Relaxed structures from a DFT study of interstitial Ni at the Si core of the basal 30° Shockley partial in SiC (P63mc)

They can include metastable forms and reference structures, such as a clean host or a free molecule. Learned potentials proposed many of the starting structures, and made any amorphous part.

The defect in the perfect supercell (C448NiSi448, charge +1, net moment 1 μB), relaxed in r2SCAN:
897
Lattice="18.6574 -20.1532 -1.5388 18.6574 20.1532 1.5388 0 0 12.3107" pbc="T T T"
Si 17.759 -17.63 0
C 17.767 -15.737 0
Si 15.987 -15.113 0
Si 21.319 -15.107 0
C 15.991 -13.226 0
C 21.322 -13.224 0
Si 14.213 -12.596 0
Si 19.543 -12.591 0
Si 24.878 -12.59 0
C 14.215 -10.702 0
C 19.546 -10.699 0
C 24.876 -10.699 0
Si 10.662 -10.082 -0.001
Si 15.991 -10.077 0
Si 21.322 -10.074 0
Si 26.654 -10.074 0
C 10.664 -8.194 -0.001
C 15.993 -8.189 0
C 21.323 -8.187 0
C 26.653 -8.188 0
Si 7.11 -7.57 -0.001
Si 12.441 -7.561 0
Si 17.77 -7.557 0
Si 23.1 -7.556 0
Si 28.43 -7.557 0
C 7.112 -5.673 0
C 12.443 -5.666 -0.001
C 17.771 -5.663 0
C 23.1 -5.662 0
C 28.429 -5.663 0
Si 5.333 -5.065 -0.006
Si 10.669 -5.046 -0.001
Si 15.995 -5.04 0
Si 21.323 -5.038 0
Si 26.652 -5.039 0
Si 31.981 -5.04 0
C 5.338 -3.173 -0.011
C 10.672 -3.155 -0.001
C 15.995 -3.151 0
C 21.324 -3.151 0
C 26.652 -3.151 0
C 31.981 -3.151 0
Si 3.533 -2.571 -0.032
Si 8.901 -2.528 -0.003
Si 14.221 -2.521 0
Si 19.548 -2.52 0
Si 24.875 -2.519 0
Si 30.203 -2.52 0
C 8.904 -0.627 -0.007
C 14.22 -0.626 0
C 19.547 -0.625 0
C 24.875 -0.625 0
C 30.203 -0.625 0
C 35.523 -0.626 -0.003
Si 15.998 -0.001 0
Si 21.324 -0.002 0
Si 26.651 -0.002 0
Si 31.977 -0.001 0
C 18.65 -18.264 1.541
C 15.101 -15.739 1.539
C 20.43 -15.73 1.541
Si 18.65 -15.108 1.54
C 13.326 -13.228 1.539
C 18.655 -13.223 1.539
C 23.988 -13.224 1.539
Si 16.877 -12.593 1.539
Si 22.21 -12.59 1.539
C 11.55 -10.703 1.539
C 16.88 -10.7 1.539
C 22.211 -10.699 1.539
Si 13.327 -10.079 1.539
Si 18.656 -10.075 1.539
Si 23.988 -10.074 1.539
C 7.999 -8.195 1.539
C 13.328 -8.19 1.539
C 18.658 -8.188 1.539
C 23.988 -8.187 1.539
C 29.318 -8.188 1.539
Si 9.779 -7.569 1.539
Si 15.105 -7.559 1.539
Si 20.434 -7.556 1.539
Si 25.765 -7.556 1.539
C 9.785 -5.676 1.539
C 15.107 -5.664 1.539
C 20.435 -5.662 1.539
C 25.765 -5.663 1.539
C 31.094 -5.664 1.539
Si 8.013 -5.068 1.539
Si 13.332 -5.042 1.539
Si 18.659 -5.039 1.539
Si 23.988 -5.038 1.539
Si 29.316 -5.039 1.539
C 8.032 -3.184 1.539
C 13.332 -3.153 1.539
C 18.659 -3.151 1.539
C 23.988 -3.151 1.539
C 29.316 -3.151 1.539
Si 6.271 -2.593 1.539
Si 11.56 -2.523 1.539
Si 16.884 -2.52 1.539
Si 22.212 -2.519 1.539
Si 27.539 -2.52 1.539
Si 32.866 -2.521 1.539
Ni 4.521 -0.91 1.539
C 6.346 -0.662 1.539
C 0.847 -0.631 1.539
C 11.559 -0.626 1.539
C 16.883 -0.625 1.539
C 22.211 -0.625 1.539
C 27.539 -0.625 1.539
C 32.866 -0.626 1.539
Si 8.057 0.015 1.539
Si 13.337 -0.001 1.539
Si 18.66 -0.002 1.539
Si 23.988 -0.002 1.539
Si 29.314 -0.001 1.539
Si 34.637 0 1.539
Si 2.543 0.068 1.539
C 2.65 1.914 1.539
C 8.006 1.898 1.539
C 13.331 1.888 1.539
C 18.659 1.887 1.539
C 23.988 1.887 1.539
C 29.316 1.887 1.539
C 34.644 1.888 1.539
Si 4.44 2.527 1.539
Si 9.789 2.528 1.539
Si 15.109 2.519 1.539
Si 20.436 2.517 1.539
Si 25.764 2.517 1.539
Si 31.091 2.519 1.539
C 4.441 4.414 1.539
C 9.778 4.419 1.539
C 15.105 4.413 1.539
C 20.435 4.412 1.539
C 25.764 4.412 1.539
C 31.094 4.413 1.539
Si 8.003 5.049 1.539
Si 13.331 5.039 1.539
Si 18.659 5.035 1.539
Si 23.988 5.035 1.539
Si 29.316 5.036 1.539
C 7.998 6.932 1.539
C 13.327 6.926 1.539
C 18.657 6.924 1.539
C 23.988 6.924 1.539
C 29.318 6.924 1.539
Si 11.552 7.559 1.539
Si 16.881 7.555 1.539
Si 22.211 7.553 1.539
Si 27.541 7.554 1.539
C 16.879 9.45 1.539
C 22.211 9.448 1.539
C 27.543 9.449 1.538
C 11.55 9.453 1.539
Si 13.327 10.075 1.539
Si 18.656 10.07 1.539
Si 23.988 10.068 1.539
C 13.325 11.964 1.539
C 18.655 11.96 1.539
C 23.988 11.959 1.538
Si 15.101 12.593 1.539
Si 20.431 12.585 1.538
C 15.101 14.489 1.539
C 20.43 14.481 1.536
Si 18.652 15.107 1.537
C 18.651 17.001 1.536
Si 16.87 17.631 1.537
Si 20.417 -17.614 1.551
Si 17.758 -17.63 3.081
C 17.765 -15.737 3.078
Si 15.986 -15.113 3.078
Si 21.317 -15.102 3.081
C 15.99 -13.226 3.078
C 21.321 -13.22 3.078
Si 14.213 -12.596 3.078
Si 19.543 -12.59 3.078
Si 24.878 -12.59 3.078
C 14.215 -10.702 3.078
C 19.545 -10.698 3.078
C 24.876 -10.699 3.078
Si 10.662 -10.082 3.079
Si 15.991 -10.077 3.078
Si 21.322 -10.074 3.078
Si 26.654 -10.074 3.078
C 10.664 -8.194 3.079
C 15.993 -8.189 3.078
C 21.323 -8.187 3.078
C 26.653 -8.188 3.078
Si 7.11 -7.57 3.079
Si 12.441 -7.561 3.078
Si 17.77 -7.557 3.078
Si 23.1 -7.555 3.078
Si 28.43 -7.557 3.078
C 7.112 -5.673 3.078
C 12.443 -5.666 3.079
C 17.771 -5.663 3.078
C 23.1 -5.662 3.078
C 28.429 -5.663 3.078
Si 5.333 -5.065 3.083
Si 10.669 -5.046 3.079
Si 15.995 -5.04 3.078
Si 21.323 -5.038 3.078
Si 26.652 -5.039 3.078
Si 31.981 -5.04 3.078
C 5.338 -3.173 3.088
C 10.672 -3.155 3.079
C 15.995 -3.151 3.078
C 21.324 -3.151 3.078
C 26.652 -3.151 3.078
C 31.981 -3.151 3.078
Si 3.533 -2.57 3.11
Si 8.901 -2.528 3.081
Si 14.221 -2.521 3.078
Si 19.548 -2.52 3.078
Si 24.875 -2.519 3.078
Si 30.203 -2.52 3.078
C 8.904 -0.628 3.084
C 14.22 -0.626 3.078
C 19.547 -0.625 3.078
C 24.875 -0.625 3.078
C 30.203 -0.625 3.078
C 35.523 -0.626 3.08
Si 10.682 0 3.081
Si 15.998 -0.001 3.078
Si 21.324 -0.002 3.078
Si 26.651 -0.002 3.078
Si 31.977 -0.001 3.078
Si 37.287 0.002 3.092
C 5.338 1.93 3.095
C 10.668 1.889 3.079
C 15.995 1.887 3.078
C 21.323 1.887 3.078
C 26.652 1.887 3.078
C 31.98 1.887 3.078
Si 7.129 2.539 3.082
Si 12.447 2.521 3.078
Si 17.772 2.518 3.078
Si 23.1 2.517 3.078
Si 28.427 2.518 3.078
Si 33.754 2.52 3.078
C 7.112 4.424 3.078
C 12.441 4.415 3.078
C 17.77 4.412 3.078
C 23.1 4.412 3.078
C 28.429 4.412 3.078
Si 5.332 5.046 3.079
Si 10.667 5.042 3.079
Si 15.994 5.037 3.078
Si 21.323 5.035 3.078
Si 26.652 5.035 3.078
Si 31.98 5.037 3.078
C 10.663 6.928 3.078
C 15.992 6.925 3.078
C 21.322 6.924 3.078
C 26.653 6.924 3.078
Si 8.887 7.562 3.078
Si 14.216 7.557 3.078
Si 19.546 7.553 3.078
Si 24.876 7.553 3.078
Si 30.206 7.555 3.078
C 19.545 9.449 3.078
C 24.877 9.448 3.078
C 8.885 9.454 3.078
C 14.214 9.451 3.078
Si 10.662 10.077 3.078
Si 15.991 10.073 3.078
Si 21.322 10.069 3.078
Si 26.654 10.069 3.078
C 15.991 11.963 3.078
C 21.321 11.959 3.078
Si 12.437 12.595 3.078
Si 17.766 12.591 3.078
Si 23.099 12.584 3.078
C 17.767 14.488 3.078
C 23.098 14.482 3.078
Si 15.988 15.111 3.078
Si 21.315 15.092 3.078
C 15.988 17.002 3.078
C 21.307 16.986 3.078
Si 19.532 17.62 3.078
C 3.507 -0.633 3.153
Si 5.356 0.095 3.235
C 18.65 -18.263 4.618
Si 20.422 -17.623 4.622
C 15.101 -15.739 4.617
C 20.43 -15.733 4.618
Si 18.651 -15.109 4.617
C 13.326 -13.228 4.617
C 18.655 -13.224 4.617
C 23.988 -13.221 4.617
Si 16.877 -12.593 4.617
Si 22.211 -12.589 4.617
C 11.55 -10.703 4.617
C 16.88 -10.7 4.617
C 22.211 -10.698 4.617
Si 13.327 -10.079 4.617
Si 18.656 -10.075 4.617
Si 23.988 -10.073 4.617
C 7.998 -8.193 4.618
C 13.328 -8.19 4.617
C 18.658 -8.188 4.617
C 23.988 -8.187 4.617
C 29.318 -8.188 4.617
Si 9.775 -7.563 4.617
Si 15.105 -7.558 4.617
Si 20.434 -7.556 4.617
Si 25.765 -7.556 4.617
C 9.776 -5.666 4.617
C 15.107 -5.664 4.617
C 20.435 -5.662 4.617
C 25.765 -5.662 4.617
C 31.094 -5.664 4.616
Si 8.001 -5.047 4.617
Si 13.332 -5.042 4.617
Si 18.659 -5.039 4.617
Si 23.988 -5.038 4.617
Si 29.316 -5.039 4.617
C 8.002 -3.152 4.617
C 13.333 -3.152 4.617
C 18.66 -3.151 4.617
C 23.988 -3.15 4.617
C 29.316 -3.151 4.617
Si 6.226 -2.535 4.623
Si 11.56 -2.522 4.618
Si 16.884 -2.52 4.617
Si 22.212 -2.519 4.616
Si 27.539 -2.52 4.617
Si 32.865 -2.521 4.617
C 0.868 -0.626 4.626
C 11.56 -0.626 4.62
C 16.884 -0.625 4.617
C 22.211 -0.625 4.617
C 27.539 -0.625 4.617
C 32.864 -0.626 4.618
Si 2.627 0.015 4.648
Si 8.026 0.003 4.627
Si 13.337 -0.001 4.618
Si 18.661 -0.001 4.617
Si 23.988 -0.002 4.617
Si 29.314 -0.001 4.617
Si 34.635 -0.001 4.62
C 2.658 1.898 4.621
C 8.002 1.89 4.618
C 13.331 1.887 4.617
C 18.659 1.887 4.617
C 23.988 1.887 4.617
C 29.316 1.887 4.617
C 34.643 1.888 4.617
Si 4.432 2.547 4.636
Si 9.784 2.523 4.619
Si 15.109 2.519 4.617
Si 20.436 2.517 4.617
Si 25.764 2.517 4.617
Si 31.091 2.519 4.617
C 4.438 4.428 4.621
C 9.775 4.416 4.617
C 15.105 4.413 4.617
C 20.435 4.412 4.617
C 25.764 4.412 4.617
C 31.094 4.413 4.617
Si 8.001 5.046 4.619
Si 13.33 5.038 4.617
Si 18.659 5.035 4.617
Si 23.988 5.035 4.617
Si 29.316 5.036 4.617
C 7.997 6.93 4.617
C 13.327 6.926 4.617
C 18.657 6.924 4.617
C 23.988 6.924 4.617
C 29.318 6.924 4.617
Si 11.552 7.559 4.617
Si 16.881 7.555 4.617
Si 22.211 7.553 4.617
Si 27.541 7.554 4.617
C 16.879 9.45 4.617
C 22.211 9.448 4.617
C 27.542 9.449 4.617
C 11.55 9.453 4.617
Si 13.327 10.075 4.617
Si 18.656 10.07 4.617
Si 23.988 10.068 4.617
C 13.325 11.964 4.617
C 18.655 11.96 4.617
C 23.988 11.959 4.617
Si 15.101 12.593 4.617
Si 20.431 12.585 4.618
C 15.101 14.489 4.617
C 20.43 14.481 4.619
Si 18.652 15.107 4.618
C 18.651 17.001 4.619
Si 16.87 17.631 4.618
C 6.248 -0.63 4.659
Si 17.758 -17.63 6.155
C 17.765 -15.737 6.155
Si 15.986 -15.113 6.155
Si 21.319 -15.106 6.155
C 15.99 -13.226 6.156
C 21.322 -13.222 6.155
Si 14.213 -12.596 6.156
Si 19.543 -12.591 6.155
Si 24.879 -12.589 6.155
C 14.215 -10.702 6.156
C 19.545 -10.699 6.155
C 24.877 -10.698 6.155
Si 10.662 -10.08 6.156
Si 15.991 -10.076 6.156
Si 21.322 -10.073 6.155
Si 26.654 -10.074 6.155
C 10.663 -8.191 6.156
C 15.993 -8.189 6.156
C 21.323 -8.187 6.155
C 26.653 -8.187 6.155
Si 7.108 -7.564 6.156
Si 12.44 -7.56 6.156
Si 17.77 -7.557 6.155
Si 23.1 -7.555 6.155
Si 28.43 -7.557 6.155
C 7.108 -5.665 6.155
C 12.441 -5.665 6.156
C 17.771 -5.663 6.156
C 23.1 -5.662 6.155
C 28.429 -5.663 6.155
Si 5.33 -5.048 6.157
Si 10.666 -5.043 6.156
Si 15.995 -5.04 6.156
Si 21.323 -5.038 6.155
Si 26.652 -5.039 6.155
Si 31.98 -5.041 6.155
C 5.329 -3.153 6.157
C 10.666 -3.152 6.156
C 15.996 -3.151 6.156
C 21.324 -3.151 6.155
C 26.652 -3.151 6.155
C 31.98 -3.152 6.155
Si 3.55 -2.527 6.161
Si 8.893 -2.523 6.157
Si 14.222 -2.521 6.156
Si 19.548 -2.52 6.155
Si 24.875 -2.519 6.155
Si 30.202 -2.52 6.155
C 3.548 -0.626 6.159
C 8.898 -0.626 6.161
C 14.222 -0.626 6.156
C 19.547 -0.625 6.155
C 24.875 -0.625 6.155
C 30.202 -0.626 6.155
C 35.526 -0.626 6.158
Si 5.326 0.004 6.178
Si 10.676 -0.001 6.159
Si 15.998 -0.001 6.156
Si 21.324 -0.002 6.155
Si 26.651 -0.002 6.155
Si 31.975 -0.001 6.156
Si 37.295 0.001 6.163
C 5.329 1.891 6.158
C 10.667 1.888 6.157
C 15.995 1.887 6.156
C 21.323 1.887 6.155
C 26.652 1.887 6.155
C 31.979 1.887 6.156
Si 7.112 2.525 6.158
Si 12.445 2.52 6.156
Si 17.772 2.518 6.155
Si 23.1 2.517 6.155
Si 28.427 2.518 6.155
Si 33.753 2.521 6.156
C 7.107 4.417 6.155
C 12.44 4.414 6.156
C 17.77 4.412 6.155
C 23.1 4.412 6.155
C 28.429 4.412 6.155
Si 5.332 5.049 6.159
Si 10.666 5.04 6.156
Si 15.995 5.037 6.156
Si 21.323 5.035 6.155
Si 26.652 5.035 6.156
Si 31.98 5.038 6.156
C 10.662 6.927 6.156
C 15.992 6.925 6.155
C 21.323 6.924 6.155
C 26.653 6.924 6.156
Si 8.887 7.561 6.156
Si 14.216 7.557 6.156
Si 19.546 7.553 6.155
Si 24.876 7.553 6.156
Si 30.206 7.555 6.156
C 19.545 9.448 6.155
C 24.877 9.448 6.156
C 8.885 9.454 6.156
C 14.215 9.451 6.155
Si 10.662 10.077 6.156
Si 15.991 10.073 6.155
Si 21.322 10.068 6.156
Si 26.654 10.07 6.156
C 15.99 11.963 6.155
C 21.321 11.958 6.157
Si 12.437 12.595 6.155
Si 17.766 12.59 6.156
Si 23.098 12.583 6.157
C 17.765 14.487 6.156
C 23.096 14.479 6.159
Si 15.987 15.111 6.156
Si 21.315 15.091 6.163
C 15.987 17.001 6.156
C 21.308 16.98 6.175
Si 19.533 17.628 6.161
C 18.65 -18.263 7.693
Si 20.422 -17.623 7.688
C 15.1 -15.739 7.694
C 20.43 -15.733 7.693
Si 18.651 -15.109 7.693
C 13.325 -13.227 7.694
C 18.655 -13.224 7.694
C 23.988 -13.221 7.693
Si 16.877 -12.593 7.694
Si 22.211 -12.589 7.694
C 11.55 -10.703 7.694
C 16.88 -10.7 7.694
C 22.211 -10.698 7.694
Si 13.327 -10.079 7.694
Si 18.656 -10.075 7.694
Si 23.988 -10.073 7.694
C 7.997 -8.191 7.694
C 13.328 -8.19 7.694
C 18.658 -8.188 7.694
C 23.988 -8.187 7.694
C 29.318 -8.188 7.694
Si 9.775 -7.561 7.694
Si 15.105 -7.558 7.694
Si 20.435 -7.556 7.694
Si 25.765 -7.556 7.694
C 9.774 -5.665 7.694
C 15.106 -5.664 7.694
C 20.435 -5.662 7.694
C 25.765 -5.662 7.694
C 31.093 -5.664 7.694
Si 7.998 -5.044 7.694
Si 13.331 -5.041 7.694
Si 18.659 -5.039 7.694
Si 23.988 -5.038 7.694
Si 29.316 -5.039 7.694
C 7.998 -3.151 7.694
C 13.331 -3.152 7.694
C 18.66 -3.151 7.694
C 23.988 -3.15 7.694
C 29.316 -3.151 7.694
Si 6.222 -2.526 7.694
Si 11.558 -2.522 7.694
Si 16.885 -2.52 7.694
Si 22.212 -2.519 7.694
Si 27.539 -2.52 7.694
Si 32.865 -2.521 7.694
C 0.88 -0.626 7.694
C 6.223 -0.627 7.694
C 11.56 -0.626 7.694
C 16.884 -0.625 7.694
C 22.211 -0.625 7.694
C 27.539 -0.625 7.694
C 32.864 -0.626 7.694
Si 2.652 0.002 7.694
Si 8.006 0.001 7.694
Si 13.337 -0.001 7.694
Si 18.661 -0.001 7.694
Si 23.988 -0.002 7.694
Si 29.314 -0.001 7.694
Si 34.635 -0.001 7.694
C 2.66 1.891 7.694
C 7.998 1.888 7.694
C 13.331 1.887 7.694
C 18.659 1.887 7.694
C 23.988 1.887 7.694
C 29.316 1.887 7.694
C 34.643 1.888 7.694
Si 4.437 2.529 7.694
Si 9.779 2.521 7.694
Si 15.109 2.519 7.694
Si 20.436 2.517 7.694
Si 25.764 2.517 7.694
Si 31.09 2.519 7.694
C 4.44 4.419 7.694
C 9.774 4.414 7.694
C 15.105 4.413 7.694
C 20.435 4.412 7.694
C 25.765 4.412 7.694
C 31.093 4.413 7.694
Si 7.999 5.042 7.694
Si 13.33 5.038 7.694
Si 18.659 5.035 7.694
Si 23.988 5.035 7.694
Si 29.316 5.036 7.694
C 7.997 6.928 7.694
C 13.327 6.926 7.694
C 18.657 6.924 7.694
C 23.988 6.923 7.694
C 29.318 6.925 7.694
Si 11.552 7.559 7.694
Si 16.881 7.555 7.694
Si 22.211 7.553 7.694
Si 27.541 7.554 7.695
C 16.879 9.449 7.694
C 22.211 9.448 7.694
C 27.542 9.449 7.695
C 11.55 9.452 7.694
Si 13.326 10.075 7.694
Si 18.656 10.07 7.694
Si 23.988 10.069 7.695
C 13.325 11.964 7.694
C 18.654 11.96 7.695
C 23.989 11.959 7.695
Si 15.101 12.593 7.694
Si 20.43 12.584 7.696
C 15.1 14.488 7.694
C 20.428 14.48 7.699
Si 18.651 15.107 7.696
C 18.649 16.998 7.697
Si 16.87 17.631 7.696
Si 17.758 -17.63 9.23
C 17.765 -15.737 9.233
Si 15.986 -15.113 9.233
Si 21.317 -15.102 9.23
C 15.99 -13.226 9.233
C 21.321 -13.22 9.232
Si 14.213 -12.596 9.233
Si 19.543 -12.59 9.233
Si 24.878 -12.59 9.233
C 14.215 -10.702 9.233
C 19.545 -10.698 9.233
C 24.876 -10.699 9.233
Si 10.662 -10.08 9.233
Si 15.992 -10.076 9.233
Si 21.322 -10.074 9.233
Si 26.654 -10.074 9.233
C 10.663 -8.191 9.233
C 15.993 -8.189 9.233
C 21.323 -8.187 9.233
C 26.653 -8.188 9.233
Si 7.108 -7.564 9.233
Si 12.44 -7.56 9.233
Si 17.77 -7.557 9.233
Si 23.1 -7.555 9.233
Si 28.43 -7.557 9.233
C 7.108 -5.665 9.233
C 12.441 -5.665 9.233
C 17.771 -5.663 9.233
C 23.1 -5.662 9.233
C 28.429 -5.663 9.233
Si 5.33 -5.048 9.232
Si 10.666 -5.043 9.233
Si 15.995 -5.04 9.233
Si 21.323 -5.038 9.233
Si 26.652 -5.039 9.233
Si 31.98 -5.041 9.233
C 5.329 -3.153 9.231
C 10.666 -3.152 9.233
C 15.996 -3.151 9.233
C 21.324 -3.151 9.233
C 26.652 -3.151 9.233
C 31.98 -3.152 9.233
Si 3.55 -2.527 9.227
Si 8.893 -2.523 9.231
Si 14.222 -2.521 9.233
Si 19.548 -2.52 9.233
Si 24.875 -2.519 9.233
Si 30.202 -2.52 9.233
C 3.548 -0.626 9.23
C 8.898 -0.626 9.227
C 14.222 -0.626 9.233
C 19.547 -0.625 9.233
C 24.875 -0.625 9.233
C 30.202 -0.626 9.233
C 35.526 -0.626 9.23
Si 5.326 0.004 9.21
Si 10.676 -0.001 9.23
Si 15.998 -0.001 9.233
Si 21.324 -0.002 9.233
Si 26.651 -0.002 9.233
Si 31.975 -0.001 9.233
Si 37.295 0.001 9.226
C 5.329 1.891 9.23
C 10.667 1.888 9.232
C 15.995 1.887 9.233
C 21.323 1.887 9.233
C 26.652 1.887 9.233
C 31.979 1.887 9.233
Si 7.112 2.525 9.231
Si 12.445 2.52 9.232
Si 17.772 2.518 9.233
Si 23.1 2.517 9.233
Si 28.427 2.518 9.233
Si 33.753 2.521 9.233
C 7.107 4.417 9.233
C 12.44 4.414 9.233
C 17.77 4.412 9.233
C 23.1 4.412 9.233
C 28.429 4.412 9.233
Si 5.332 5.049 9.23
Si 10.666 5.04 9.232
Si 15.994 5.037 9.233
Si 21.323 5.035 9.233
Si 26.652 5.035 9.233
Si 31.98 5.038 9.233
C 10.662 6.927 9.233
C 15.992 6.925 9.233
C 21.323 6.923 9.233
C 26.653 6.924 9.233
Si 8.887 7.561 9.232
Si 14.216 7.557 9.233
Si 19.546 7.553 9.233
Si 24.876 7.553 9.233
Si 30.206 7.556 9.233
C 19.545 9.448 9.233
C 24.877 9.448 9.233
C 8.884 9.454 9.233
C 14.214 9.451 9.233
Si 10.662 10.077 9.233
Si 15.991 10.073 9.233
Si 21.323 10.068 9.233
Si 26.654 10.071 9.233
C 15.989 11.962 9.233
C 21.322 11.958 9.233
Si 12.437 12.595 9.233
Si 17.765 12.59 9.233
Si 23.099 12.587 9.233
C 17.763 14.486 9.233
C 23.097 14.486 9.233
Si 15.986 15.11 9.233
Si 21.318 15.104 9.233
C 15.985 17 9.233
C 21.317 16.998 9.233
Si 19.538 17.63 9.233
C 6.248 -0.63 10.729
Si 2.627 0.016 10.74
C 18.65 -18.264 10.77
Si 20.417 -17.614 10.76
C 15.101 -15.739 10.772
C 20.43 -15.73 10.769
Si 18.65 -15.108 10.771
C 13.326 -13.228 10.772
C 18.655 -13.223 10.772
C 23.988 -13.224 10.772
Si 16.877 -12.593 10.772
Si 22.21 -12.59 10.772
C 11.55 -10.703 10.771
C 16.88 -10.7 10.772
C 22.211 -10.699 10.772
Si 13.327 -10.079 10.772
Si 18.656 -10.075 10.772
Si 23.988 -10.074 10.772
C 7.998 -8.193 10.771
C 13.328 -8.19 10.771
C 18.658 -8.188 10.772
C 23.988 -8.187 10.772
C 29.318 -8.188 10.772
Si 9.775 -7.563 10.772
Si 15.105 -7.558 10.772
Si 20.434 -7.556 10.772
Si 25.765 -7.556 10.772
C 9.776 -5.666 10.772
C 15.107 -5.664 10.772
C 20.435 -5.662 10.772
C 25.765 -5.663 10.772
C 31.094 -5.664 10.772
Si 8.001 -5.047 10.771
Si 13.332 -5.042 10.771
Si 18.659 -5.039 10.772
Si 23.988 -5.038 10.772
Si 29.316 -5.039 10.772
C 8.002 -3.152 10.771
C 13.333 -3.152 10.771
C 18.66 -3.151 10.772
C 23.988 -3.151 10.772
C 29.316 -3.151 10.772
Si 6.226 -2.535 10.765
Si 11.56 -2.522 10.77
Si 16.884 -2.52 10.772
Si 22.212 -2.519 10.772
Si 27.539 -2.52 10.772
Si 32.865 -2.521 10.772
C 0.868 -0.626 10.763
C 11.56 -0.626 10.769
C 16.884 -0.625 10.772
C 22.211 -0.625 10.772
C 27.539 -0.625 10.772
C 32.864 -0.626 10.771
Si 8.027 0.003 10.762
Si 13.337 -0.001 10.771
Si 18.661 -0.002 10.772
Si 23.988 -0.002 10.772
Si 29.314 -0.001 10.772
Si 34.635 -0.001 10.769
C 2.658 1.898 10.768
C 8.003 1.89 10.77
C 13.331 1.887 10.771
C 18.659 1.887 10.772
C 23.988 1.887 10.772
C 29.316 1.887 10.772
C 34.643 1.888 10.771
Si 4.432 2.547 10.752
Si 9.784 2.523 10.77
Si 15.109 2.519 10.772
Si 20.436 2.517 10.772
Si 25.764 2.517 10.772
Si 31.091 2.519 10.772
C 4.438 4.428 10.767
C 9.775 4.416 10.772
C 15.105 4.413 10.772
C 20.435 4.412 10.772
C 25.764 4.412 10.772
C 31.094 4.413 10.772
Si 8.001 5.046 10.77
Si 13.33 5.038 10.772
Si 18.659 5.035 10.772
Si 23.988 5.035 10.772
Si 29.316 5.036 10.772
C 7.997 6.93 10.771
C 13.327 6.926 10.772
C 18.657 6.924 10.772
C 23.988 6.923 10.772
C 29.318 6.925 10.772
Si 11.552 7.559 10.771
Si 16.881 7.555 10.772
Si 22.211 7.553 10.772
Si 27.541 7.554 10.772
C 16.879 9.449 10.772
C 22.211 9.448 10.772
C 27.542 9.449 10.771
C 11.55 9.453 10.772
Si 13.326 10.075 10.772
Si 18.656 10.07 10.772
Si 23.988 10.069 10.771
C 13.325 11.964 10.772
C 18.654 11.96 10.772
C 23.989 11.959 10.771
Si 15.101 12.593 10.772
Si 20.43 12.584 10.77
C 15.1 14.488 10.772
C 20.428 14.48 10.767
Si 18.651 15.107 10.77
C 18.649 16.998 10.769
Si 16.87 17.631 10.77
C 3.508 -0.633 12.235
Si 5.356 0.094 12.153
Si 10.683 0 12.307
Si 37.287 0.002 12.297
C 5.338 1.93 12.294
C 10.668 1.889 12.31
C 15.995 1.887 12.311
C 21.323 1.887 12.311
C 26.652 1.887 12.311
C 31.98 1.887 12.311
Si 7.129 2.539 12.307
Si 12.447 2.521 12.31
Si 17.772 2.518 12.311
Si 23.1 2.517 12.311
Si 28.427 2.518 12.311
Si 33.754 2.52 12.31
C 7.112 4.424 12.311
C 12.441 4.415 12.311
C 17.77 4.412 12.311
C 23.1 4.412 12.311
C 28.429 4.412 12.311
Si 5.332 5.046 12.309
Si 10.667 5.042 12.31
Si 15.994 5.037 12.311
Si 21.323 5.035 12.311
Si 26.652 5.035 12.311
Si 31.98 5.037 12.311
C 10.663 6.928 12.31
C 15.992 6.925 12.311
C 21.323 6.924 12.311
C 26.653 6.924 12.311
Si 8.887 7.562 12.31
Si 14.216 7.557 12.311
Si 19.546 7.553 12.311
Si 24.876 7.553 12.311
Si 30.206 7.555 12.31
C 19.545 9.448 12.311
C 24.877 9.448 12.31
C 8.885 9.454 12.31
C 14.214 9.451 12.311
Si 10.662 10.077 12.311
Si 15.991 10.073 12.311
Si 21.322 10.068 12.31
Si 26.654 10.07 12.31
C 15.99 11.963 12.311
C 21.321 11.958 12.31
Si 12.437 12.595 12.311
Si 17.766 12.59 12.31
Si 23.098 12.583 12.309
C 17.765 14.487 12.31
C 23.096 14.479 12.307
Si 15.987 15.111 12.31
Si 21.315 15.091 12.303
C 15.987 17.001 12.31
C 21.308 16.98 12.291
Si 19.533 17.628 12.305
